Relaxed structures: Fm-3m SrF2(110) on Fd-3m Gd2Ti2O7(110)

3 cells of SrF2(110) on 1 of Gd2Ti2O7(110), with [1-1-2] along [1-10]; the film is strained by +1.3% and +1.3% in the plane and −1.1% along its normal. The learned potential PET-MAD placed the film on the substrate, for up to three pairs of terminations. DFT then relaxed up to 6 Å on each side of the interface, with the rest of the substrate held and the rest of the film rigid, and the same atoms of each slab alone.

The interface (54 F, 24 Gd, 84 O, 27 Sr and 24 Ti atoms), relaxed in r2SCAN+rVV10:
213
Lattice="7.1646 0 0 0 10.1322 0 0 0 53.76" pbc="T T F"
O 2.019 7.668 7.048
O 5.14 7.67 7.046
Ti 3.579 8.652 7.397
Gd 7.162 9.117 7.372
O 2.165 0.037 7.579
O 5.001 0.038 7.579
O 0.003 0.844 8.711
O -0.001 4.925 8.924
O 3.583 1.971 8.986
O 3.581 5.237 8.993
Gd 1.806 6.44 9.021
Gd 5.359 6.439 9.02
Ti 1.88 1.105 9.078
Ti 5.284 1.106 9.076
O 7.163 7.857 9.054
O 3.582 8.11 9.111
O 1.452 2.629 10.301
O 5.713 2.629 10.298
Gd 3.585 3.728 10.496
Ti 0 3.934 10.477
O 2.018 10.125 10.511
O 5.145 10.126 10.51
Gd 0.002 8.747 10.999
Ti 3.584 8.808 10.967
O 1.447 5.11 11.114
O 5.716 5.109 11.111
O 2.129 7.631 11.156
O 5.037 7.632 11.157
O 3.581 2.607 12.498
O 7.163 0.065 12.618
Gd 1.729 1.419 12.57
Gd 5.431 1.415 12.574
O 7.163 3.006 12.56
O 3.585 5.589 12.623
Ti 1.809 6.254 12.586
Ti 5.376 6.258 12.587
O 0 7.163 12.6
O 3.583 9.737 12.561
O 1.461 5.066 14.02
O 5.704 5.066 14.02
O 2.122 7.599 14.02
O 5.043 7.599 14.02
Ti 0 3.8 14.35
Gd 3.582 3.8 14.35
Gd 0 8.866 14.35
Ti 3.582 8.866 14.35
O 2.122 0 14.681
O 5.043 0 14.681
O 1.461 2.533 14.681
O 5.704 2.533 14.681
O 0 0.468 16.142
Ti 1.791 1.266 16.142
Ti 5.373 1.266 16.142
O 3.582 2.066 16.142
O 0 4.598 16.142
O 3.582 5.066 16.142
Gd 1.791 6.333 16.142
Gd 5.373 6.333 16.142
O 0 7.599 16.142
O 3.582 8.067 16.142
O 2.122 0 17.602
O 5.043 0 17.602
O 1.461 2.533 17.602
O 5.704 2.533 17.602
Ti 0 3.8 17.933
Gd 3.582 3.8 17.933
Gd 0 8.866 17.933
Ti 3.582 8.866 17.933
O 1.461 5.066 18.263
O 5.704 5.066 18.263
O 2.122 7.599 18.263
O 5.043 7.599 18.263
O 0 0 19.724
Gd 1.791 1.266 19.724
Gd 5.373 1.266 19.724
O 3.582 2.533 19.724
O 0 3.001 19.724
O 3.582 5.534 19.724
Ti 1.791 6.333 19.724
Ti 5.373 6.333 19.724
O 0 7.132 19.724
O 3.582 9.665 19.724
O 1.461 5.066 21.184
O 5.704 5.066 21.184
O 2.122 7.599 21.184
O 5.043 7.599 21.184
Ti 0 3.8 21.515
Gd 3.582 3.8 21.515
Gd 0 8.866 21.515
Ti 3.582 8.866 21.515
O 2.122 0 21.846
O 5.043 0 21.846
O 1.461 2.533 21.846
O 5.704 2.533 21.846
O 7.16 0.514 23.27
Ti 1.778 1.19 23.285
Ti 5.374 1.196 23.272
O 3.576 2.057 23.278
O 0.018 4.66 23.321
O 3.583 5.112 23.278
Gd 1.851 6.47 23.314
Gd 5.324 6.472 23.318
O 3.583 8.094 23.305
O 0.008 7.679 23.375
O 4.992 0.053 24.743
O 1.434 2.545 24.699
O 5.705 2.559 24.725
O 2.115 0.018 24.778
Ti 0.004 3.729 24.943
Gd 3.548 3.651 24.921
O 1.597 5.04 25.424
O 5.586 5.064 25.369
Gd 0.056 8.814 25.359
Ti 3.578 8.99 25.369
O 2.157 7.642 25.54
O 5.09 7.706 25.516
Gd 5.332 1.376 26.784
O 0.05 3.087 26.76
Ti 1.759 6.161 26.837
Ti 5.49 6.233 26.755
O 7.101 0.136 26.948
O 3.496 2.808 26.918
O 0.069 7.038 26.893
Gd 1.741 1.356 26.963
O 3.578 9.922 26.972
O 3.63 6.095 27.254
O 5.869 5.143 28.202
O 1.515 4.989 28.366
Ti 0.005 3.606 28.522
O 5.543 2.58 28.731
Gd 3.893 4.167 28.678
O 1.086 2.227 28.988
F 4.072 5.852 30.437
F 3.166 3.322 30.565
F 6.856 4.023 30.621
F 4.088 0.633 30.684
Sr 6.37 1.412 30.668
Sr 4.09 8.409 30.683
F 6.385 9.166 30.699
F 1.834 7.629 30.771
Sr 1.701 5.3 30.916
F 0.611 0.911 32.591
Sr 2.971 1.74 32.561
F 5.326 2.537 32.622
Sr 5.252 5.031 32.618
F 5.21 7.532 32.636
Sr 0.514 8.492 32.638
F 2.901 9.316 32.691
F 2.876 4.346 32.838
F 0.384 5.986 32.765
F 4.115 0.891 34.641
F 6.468 9.334 34.638
Sr 6.501 1.72 34.67
F 1.696 2.558 34.66
F 6.463 4.222 34.66
F 4.1 5.948 34.687
F 1.711 7.62 34.684
Sr 4.085 8.469 34.673
Sr 1.678 5.102 34.752
F 0.515 0.865 36.691
Sr 2.891 1.717 36.691
F 5.268 2.569 36.69
F 2.903 4.242 36.691
Sr 5.279 5.094 36.691
F 0.491 5.947 36.69
F 5.291 7.62 36.691
Sr 0.502 8.472 36.691
F 2.88 9.324 36.69
F 4.097 0.865 38.709
Sr 6.473 1.717 38.71
F 1.686 2.569 38.709
F 6.485 4.242 38.709
Sr 1.697 5.094 38.71
F 4.074 5.947 38.709
F 1.709 7.62 38.709
Sr 4.085 8.472 38.71
F 6.462 9.324 38.709
F 0.515 0.865 40.728
Sr 2.891 1.717 40.728
F 5.268 2.569 40.728
F 2.903 4.242 40.728
Sr 5.279 5.094 40.728
F 0.491 5.947 40.728
F 5.291 7.62 40.728
Sr 0.502 8.472 40.728
F 2.88 9.324 40.728
Sr 6.474 1.716 42.723
Sr 1.697 5.094 42.723
Sr 4.085 8.471 42.723
F 4.097 0.866 42.76
F 1.692 2.565 42.76
F 6.485 4.244 42.76
F 4.08 5.942 42.76
F 1.708 7.621 42.76
F 6.468 9.32 42.76
F 0.519 0.862 44.739
F 5.266 2.57 44.739
F 2.907 4.239 44.739
F 0.489 5.947 44.739
F 5.296 7.617 44.739
F 2.877 9.325 44.739
Sr 2.891 1.715 44.834
Sr 5.279 5.092 44.834
Sr 0.502 8.47 44.834
Sr 6.474 1.714 46.618
Sr 1.698 5.091 46.618
Sr 4.086 8.469 46.618
F 4.181 0.806 46.75
F 6.57 4.184 46.75
F 1.793 7.561 46.75
F 1.61 2.622 46.751
F 3.998 6 46.751
F 6.386 9.377 46.751

The strained slab of Fm-3m SrF2(110) alone (54 F and 27 Sr atoms), relaxed in r2SCAN+rVV10:
81
Lattice="7.1646 0 0 0 10.1322 0 0 0 30.24" pbc="T T F"
F 4.191 0.799 7.079
F 1.621 2.613 7.077
F 6.579 4.176 7.082
F 4.009 5.992 7.079
F 1.803 7.554 7.081
F 6.395 9.368 7.08
Sr 6.484 1.706 7.212
Sr 1.708 5.085 7.211
Sr 4.096 8.462 7.211
Sr 2.9 1.709 8.994
Sr 5.29 5.086 8.995
Sr 0.514 8.463 8.996
F 0.529 0.854 9.093
F 5.275 2.562 9.092
F 2.919 4.233 9.09
F 0.499 5.941 9.091
F 5.307 7.609 9.091
F 2.888 9.319 9.09
F 4.105 0.86 11.072
Sr 6.482 1.708 11.108
F 1.701 2.558 11.073
F 6.494 4.236 11.073
Sr 1.707 5.085 11.107
F 4.09 5.935 11.072
F 1.721 7.616 11.072
Sr 4.093 8.463 11.107
F 6.478 9.312 11.072
F 0.524 0.858 13.103
Sr 2.9 1.71 13.103
F 5.277 2.562 13.102
F 2.912 4.235 13.103
Sr 5.288 5.087 13.103
F 0.501 5.94 13.102
F 5.301 7.613 13.103
Sr 0.512 8.464 13.103
F 2.889 9.317 13.102
F 4.106 0.858 15.122
Sr 6.483 1.71 15.122
F 1.695 2.562 15.121
F 6.495 4.235 15.122
Sr 1.706 5.087 15.122
F 4.083 5.94 15.121
F 1.718 7.613 15.122
Sr 4.094 8.464 15.122
F 6.471 9.317 15.121
F 0.524 0.858 17.141
Sr 2.9 1.71 17.141
F 5.277 2.562 17.14
F 2.912 4.235 17.141
Sr 5.288 5.087 17.141
F 0.501 5.94 17.14
F 5.301 7.613 17.141
Sr 0.512 8.464 17.141
F 2.889 9.317 17.14
Sr 6.483 1.709 19.135
Sr 1.707 5.087 19.135
Sr 4.095 8.464 19.135
F 4.106 0.859 19.172
F 1.701 2.558 19.172
F 6.494 4.237 19.172
F 4.089 5.935 19.172
F 1.718 7.614 19.172
F 6.478 9.313 19.172
F 0.529 0.855 21.151
Sr 2.9 1.708 21.246
F 5.275 2.563 21.152
F 2.917 4.232 21.151
Sr 5.288 5.085 21.246
F 0.499 5.94 21.152
F 5.305 7.61 21.151
Sr 0.512 8.463 21.246
F 2.887 9.318 21.152
Sr 6.484 1.707 23.03
Sr 1.707 5.084 23.03
Sr 4.095 8.461 23.03
F 4.191 0.799 23.162
F 1.619 2.615 23.163
F 6.579 4.176 23.162
F 4.007 5.992 23.163
F 1.803 7.554 23.162
F 6.396 9.37 23.163
